Relaxed structures: Pm-3m HoRh(111) on C2/m Sc2Si2O7(010)

3 cells of HoRh(111) on 2 of Sc2Si2O7(010), with [10-1] along [001]; the film is strained by +3.4% and −2.7% in the plane and +0.0% along its normal. The learned potential PET-MAD placed the film on the substrate, for up to three pairs of terminations. DFT then relaxed up to 6 Å on each side of the interface, with the rest of the substrate held and the rest of the film rigid, and the same atoms of each slab alone.

The interface (18 Ho, 70 O, 18 Rh, 20 Sc and 20 Si atoms), relaxed in r2SCAN+rVV10:
146
Lattice="4.681 0 0 1.8149 12.7063 0 0 0 46.08" pbc="T T F"
O 0.714 1.758 6.96
Sc 3.964 3.176 7.04
O 2.531 4.596 6.957
O 3.962 8.111 6.96
Sc 2.531 9.529 7.04
O 5.779 10.949 6.957
O 2.34 0 8.147
O 0.907 6.353 8.147
Si 1.558 1.4 8.286
Si 1.691 4.953 8.285
Si 4.806 7.753 8.286
Si 4.939 11.306 8.285
O 2.842 2.424 8.487
O 5.085 3.931 8.488
O 1.409 8.777 8.487
O 3.652 10.284 8.488
O 0.653 1.441 9.659
O 2.595 4.913 9.659
O 3.901 7.794 9.659
O 5.843 11.266 9.659
Sc 3.964 3.177 10.066
Sc 2.531 9.531 10.066
Sc 0 0.001 10.996
Sc 3.248 6.354 10.996
O 3.315 1.674 11.312
O 4.612 4.68 11.313
O 1.882 8.027 11.312
O 3.179 11.034 11.313
O 1.155 0.674 12.64
Si 2.374 1.752 12.64
O 1.624 3.177 12.64
Si 0.874 4.601 12.64
O 2.093 5.68 12.64
O 4.403 7.027 12.64
Si 5.622 8.105 12.64
O 4.872 9.53 12.64
Si 4.122 10.954 12.64
O 5.341 12.033 12.64
O 3.303 1.675 13.98
O 4.626 4.678 13.98
O 1.869 8.028 13.98
O 3.193 11.031 13.98
Sc 0 0 14.259
Sc 3.248 6.353 14.259
Sc 3.965 3.177 15.268
Sc 2.531 9.53 15.268
O 0.662 1.502 15.547
O 2.586 4.851 15.547
O 3.91 7.855 15.547
O 5.834 11.204 15.547
O 2.341 0 16.888
Si 1.591 1.424 16.888
O 2.809 2.503 16.888
O 5.12 3.85 16.888
Si 1.657 4.929 16.888
O 0.907 6.353 16.888
Si 4.839 7.778 16.888
O 1.376 8.856 16.888
O 3.687 10.203 16.888
Si 4.905 11.282 16.888
O 0.662 1.502 18.228
O 2.586 4.851 18.228
O 3.91 7.855 18.228
O 5.834 11.204 18.228
Sc 3.965 3.177 18.508
Sc 2.531 9.53 18.508
Sc 0 0 19.516
Sc 3.248 6.353 19.516
O 3.303 1.675 19.796
O 4.626 4.678 19.796
O 1.869 8.028 19.796
O 3.193 11.031 19.796
O 1.155 0.674 21.136
Si 2.374 1.752 21.136
O 1.624 3.177 21.136
Si 0.874 4.601 21.136
O 2.093 5.68 21.136
O 4.403 7.027 21.136
Si 5.622 8.105 21.136
O 4.872 9.53 21.136
Si 4.122 10.954 21.136
O 5.341 12.033 21.136
O 3.315 1.649 22.465
O 4.63 4.677 22.461
O 1.868 8.048 22.471
O 3.186 11.038 22.482
Sc 3.245 6.368 22.739
Sc 1.813 12.68 22.791
Sc 3.977 3.148 23.692
Sc 2.528 9.553 23.792
O 2.599 4.764 23.897
O 3.839 7.899 24.037
O 0.638 1.387 24.164
O 5.855 11.285 24.216
O 0.909 6.36 25.01
Si 1.662 4.961 25.204
O 2.806 2.445 25.305
O 5.12 3.902 25.26
Si 4.835 7.742 25.314
O 1.372 8.816 25.339
O 3.702 10.178 25.433
Si 1.576 1.387 25.503
Si 4.922 11.266 25.57
O 4.137 12.676 25.723
O 2.584 4.98 26.533
O 3.958 7.681 26.713
Sc 3.904 3.288 26.781
O 0.746 1.76 26.869
O 5.796 10.972 26.941
Sc 2.543 9.34 26.989
Ho 2.864 6.27 28.31
Rh 5.425 7.983 28.362
Rh 2.744 11.794 28.559
Ho 0.966 1.786 29.085
Rh 3.418 3.693 29.096
Ho 5.058 10.519 29.098
Rh 2.83 8.899 30.097
Rh 3.22 0.386 30.323
Rh 0.935 4.536 30.284
Ho 5.231 7.302 30.945
Ho 2.704 11.573 31.22
Ho 3.155 3.024 31.429
Rh 3.012 5.936 32.104
Rh 5.117 10.116 32.148
Rh 0.84 1.622 32.23
Ho 2.848 8.668 33.025
Ho 0.732 4.578 33.082
Ho 3.208 0.188 33.153
Rh 3.097 3.063 34.095
Rh 5.262 7.298 34.095
Rh 2.747 11.534 34.095
Ho 0.82 1.655 35.052
Ho 2.985 5.89 35.052
Ho 5.15 10.126 35.052
Rh 3.223 0.248 36.112
Rh 0.707 4.483 36.112
Rh 2.872 8.719 36.112
Ho 3.11 3.081 37.027
Ho 5.275 7.316 37.027
Ho 2.76 11.552 37.027
Rh 0.822 1.666 37.928
Rh 2.987 5.901 37.928
Rh 5.153 10.136 37.928
Ho 3.261 0.309 38.986
Ho 0.745 4.545 38.986
Ho 2.91 8.78 38.986

The strained slab of Pm-3m HoRh(111) alone (18 Ho and 18 Rh atoms), relaxed in r2SCAN+rVV10:
36
Lattice="4.681 0 0 1.8149 12.7063 0 0 0 24" pbc="T T F"
Rh 3.211 3.096 6.931
Rh 5.376 7.331 6.931
Rh 2.86 11.566 6.931
Ho 0.842 1.583 7.367
Ho 3.007 5.819 7.367
Ho 5.173 10.054 7.367
Rh 3.267 0.19 8.444
Rh 0.751 4.425 8.444
Rh 2.916 8.661 8.444
Ho 3.124 2.994 9.443
Ho 5.289 7.229 9.443
Ho 2.774 11.465 9.443
Rh 0.841 1.578 10.369
Rh 3.006 5.813 10.369
Rh 5.172 10.049 10.369
Ho 3.24 0.168 11.324
Ho 0.724 4.404 11.324
Ho 2.889 8.639 11.324
Rh 3.119 2.991 12.323
Rh 5.284 7.227 12.323
Rh 2.768 11.462 12.323
Ho 0.841 1.583 13.279
Ho 3.006 5.819 13.279
Ho 5.172 10.054 13.279
Rh 3.244 0.176 14.34
Rh 0.729 4.412 14.34
Rh 2.894 8.647 14.34
Ho 3.132 3.009 15.255
Ho 5.297 7.245 15.255
Ho 2.781 11.48 15.255
Rh 0.844 1.594 16.156
Rh 3.009 5.829 16.156
Rh 5.174 10.065 16.156
Ho 3.282 0.238 17.213
Ho 0.767 4.473 17.213
Ho 2.932 8.709 17.213

The interface (18 Ho, 70 O, 18 Rh, 20 Sc and 20 Si atoms), relaxed in r2SCAN+rVV10:
146
Lattice="4.681 0 0 1.8149 12.7063 0 0 0 46.08" pbc="T T F"
O 0.714 1.758 6.896
O 2.531 4.596 6.894
O 3.962 8.111 6.896
O 5.779 10.949 6.894
Sc 3.964 3.176 6.977
Sc 2.531 9.529 6.977
O 2.34 0 8.084
O 0.907 6.353 8.084
Si 1.558 1.4 8.223
Si 1.691 4.953 8.222
Si 4.806 7.753 8.223
Si 4.939 11.306 8.222
O 2.842 2.424 8.424
O 5.085 3.931 8.425
O 1.409 8.777 8.424
O 3.652 10.284 8.425
O 0.653 1.441 9.596
O 2.595 4.913 9.596
O 3.901 7.794 9.596
O 5.843 11.266 9.596
Sc 3.964 3.177 10.003
Sc 2.531 9.531 10.003
Sc 0 0.001 10.933
Sc 3.248 6.354 10.933
O 3.315 1.674 11.249
O 4.612 4.68 11.25
O 1.882 8.027 11.249
O 3.179 11.034 11.25
O 1.155 0.674 12.576
Si 2.374 1.752 12.576
O 1.624 3.177 12.576
Si 0.874 4.601 12.576
O 2.093 5.68 12.576
O 4.403 7.027 12.576
Si 5.622 8.105 12.576
O 4.872 9.53 12.576
Si 4.122 10.954 12.576
O 5.341 12.033 12.576
O 3.303 1.675 13.917
O 4.626 4.678 13.917
O 1.869 8.028 13.917
O 3.193 11.031 13.917
Sc 0 0 14.196
Sc 3.248 6.353 14.196
Sc 3.965 3.177 15.205
Sc 2.531 9.53 15.205
O 0.662 1.502 15.484
O 2.586 4.851 15.484
O 3.91 7.855 15.484
O 5.834 11.204 15.484
O 2.341 0 16.825
Si 1.591 1.424 16.825
O 2.809 2.503 16.825
O 5.12 3.85 16.825
Si 1.657 4.929 16.825
O 0.907 6.353 16.825
Si 4.839 7.778 16.825
O 1.376 8.856 16.825
O 3.687 10.203 16.825
Si 4.905 11.282 16.825
O 0.662 1.502 18.165
O 2.586 4.851 18.165
O 3.91 7.855 18.165
O 5.834 11.204 18.165
Sc 3.965 3.177 18.444
Sc 2.531 9.53 18.444
Sc 0 0 19.453
Sc 3.248 6.353 19.453
O 3.303 1.675 19.732
O 4.626 4.678 19.732
O 1.869 8.028 19.732
O 3.193 11.031 19.732
O 1.155 0.674 21.073
Si 2.374 1.752 21.073
O 1.624 3.177 21.073
Si 0.874 4.601 21.073
O 2.093 5.68 21.073
O 4.403 7.027 21.073
Si 5.622 8.105 21.073
O 4.872 9.53 21.073
Si 4.122 10.954 21.073
O 5.341 12.033 21.073
O 3.293 1.677 22.412
O 4.614 4.672 22.413
O 1.881 8.022 22.408
O 3.199 11.034 22.406
Sc 4.681 0.012 22.677
Sc 3.254 6.346 22.705
Sc 3.919 3.177 23.709
Sc 2.561 9.521 23.659
O 5.852 11.173 23.904
O 0.62 1.534 23.954
O 2.572 4.895 24.038
O 3.92 7.817 24.039
O 2.341 0.009 25.167
Si 4.943 11.327 25.241
Si 1.534 1.393 25.299
O 2.768 2.459 25.326
O 5.081 3.872 25.319
O 1.423 8.848 25.293
O 3.713 10.259 25.259
Si 1.646 4.931 25.383
Si 4.853 7.792 25.383
O 5.579 6.358 25.497
O 5.924 11.289 26.543
O 0.572 1.395 26.617
O 2.515 4.657 26.734
O 3.996 8.119 26.733
Sc 2.522 9.69 26.804
Sc 4.01 3.085 26.895
Ho 6.345 12.664 28.268
Ho 1.941 4.707 28.831
Ho 4.313 8.267 28.884
Rh 4.329 3.111 29.598
Rh 4.012 11.34 29.559
Rh 1.947 7.231 29.983
Ho 2.095 1.55 30.382
Ho 1.822 10.077 30.585
Ho 4.28 5.746 30.9
Rh 4.504 0.191 31.441
Rh 1.99 4.357 31.695
Rh 4.214 8.67 31.697
Ho 4.388 2.877 32.541
Ho 4.069 11.52 32.499
Ho 1.895 7.285 32.691
Rh 2.102 1.573 33.45
Rh 1.786 10.109 33.509
Rh 4.3 5.802 33.613
Ho 4.519 0.178 34.524
Ho 2.004 4.414 34.524
Ho 4.169 8.649 34.524
Rh 4.407 3.007 35.505
Rh 1.891 7.243 35.505
Rh 4.056 11.478 35.505
Ho 2.125 1.59 36.442
Ho 4.291 5.825 36.442
Ho 1.775 10.061 36.442
Rh 4.506 0.159 37.461
Rh 1.99 4.394 37.461
Rh 4.155 8.63 37.461
Ho 4.409 2.989 38.592
Ho 1.893 7.224 38.592
Ho 4.059 11.46 38.592
Rh 2.049 1.462 39.029
Rh 4.214 5.698 39.029
Rh 1.698 9.933 39.029

The strained slab of Pm-3m HoRh(111) alone (18 Ho and 18 Rh atoms), relaxed in r2SCAN+rVV10:
36
Lattice="4.681 0 0 1.8149 12.7063 0 0 0 24" pbc="T T F"
Ho 4.505 0.13 6.95
Ho 1.989 4.366 6.95
Ho 4.154 8.601 6.95
Rh 4.431 3.013 7.95
Rh 1.915 7.249 7.95
Rh 4.08 11.484 7.95
Ho 2.141 1.582 8.832
Ho 4.306 5.817 8.832
Ho 1.79 10.053 8.832
Rh 4.543 0.174 9.744
Rh 2.028 4.41 9.744
Rh 4.193 8.645 9.744
Ho 4.432 3 10.766
Ho 1.916 7.236 10.766
Ho 4.081 11.471 10.766
Rh 2.151 1.593 11.703
Rh 4.317 5.829 11.703
Rh 1.801 10.064 11.703
Ho 4.547 0.18 12.704
Ho 2.032 4.416 12.704
Ho 4.197 8.651 12.704
Rh 4.435 3.01 13.685
Rh 1.919 7.245 13.685
Rh 4.084 11.481 13.685
Ho 2.154 1.592 14.622
Ho 4.319 5.828 14.622
Ho 1.803 10.063 14.622
Rh 4.534 0.161 15.641
Rh 2.018 4.396 15.641
Rh 4.184 8.632 15.641
Ho 4.437 2.991 16.772
Ho 1.921 7.227 16.772
Ho 4.087 11.462 16.772
Rh 2.077 1.465 17.209
Rh 4.242 5.7 17.209
Rh 1.726 9.936 17.209
